Crystal record: HfZrSeO5 (Pm)

This crystal was modelled from HfZrSeS5 (Pm; itself a constructed crystal) by replacing S by O.

The geometry is from r2SCAN+D3(BJ) (VASP, 520 eV cutoff) under symmetry constraints. Single-point runs followed with the hybrid HSE06+D3(BJ) (VASP). Values from rev-vdW-DF2 (VASP) follow a separate relaxation.

Computing times, on virtual CPUs of a shared Intel Xeon server
Method | k-points | One run
r2SCAN+D3(BJ) (VASP) | 6×9×4 | 4.4 min on 1 CPU
rev-vdW-DF2 (VASP) | 6×9×4 | 2.2 min on 1 CPU
r2SCAN+rVV10 (VASP) | 6×9×4 | 6.3 min on 1 CPU
HSE06+D3(BJ) (VASP) | 8×10×4 | 42 min on 16 CPUs
DD-r2SCANH (VASP) | 4×5×2 | 5 min on 16 CPUs
RPA@r2SCAN (VASP) | n/a | 63 min on 16 CPUs
One run is the wall time to compute the 8-atom cell from scratch, at fixed geometry with those k-points, plus any analysis of its bands, orbitals and charges, which differs between methods. HSE06+D3(BJ) (VASP) takes its exact exchange from every second k-point along each axis. One run of DD-r2SCANH (VASP) leaves out the run for its permittivity. The RPA's time for a cell covers about twenty starts of its program, on the primitive cell and several k-meshes, which count as one run.

The crystal is monoclinic (Pm). Its primitive cell in POSCAR format:
HfZrSeO5
1.0
4.0507 0 0.034
0 3.2833 0
-0.7947 0 7.9565
O Se Zr Hf
5 1 1 1
Direct
0.5057 0 0.083
0.3302 0 0.4081
0.7753 0.5 0.8336
0.146 0.5 0.8352
0.0143 0.5 0.1574
0.9079 0 0.4793
0.5362 0.5 0.2696
0.985 0 0.9799

Hf has 8 O at 2.14 to 2.19 Å; Zr has 6 O at 2.19 to 2.22 Å.

Property | r2SCAN+D3(BJ) | HSE06+D3(BJ) | rev-vdW-DF2
Band gap (eV) | 1.20 | 1.97 | 0.78
Formation energy (eV/atom) | −2.597 | n/a | −2.520
Volume per atom (Å³) | 13.24 | n/a | 13.43
Bulk modulus (GPa) | 75 | n/a | 68
Harmonic-mean electron mass (m_e) | 0.552 | n/a | n/a
Shear modulus (GPa) | 38 | n/a | 34

In r2SCAN+D3(BJ) the gap is indirect; the valence edge is mainly Se p and Zr d; the conduction edge is mainly Se p and O p.

At 0 K, rev-vdW-DF2 finds no imaginary vibration at the zone centre. The RPA's numerical error is about 5 meV per atom in a crystal with a clear gap and 15 in one without, or at times three times that, so it doesn't resolve smaller differences. In RPA@r2SCAN (VASP), at the r2SCAN+D3(BJ) geometry, this crystal's formation energy from the elements is −2.493 eV/atom.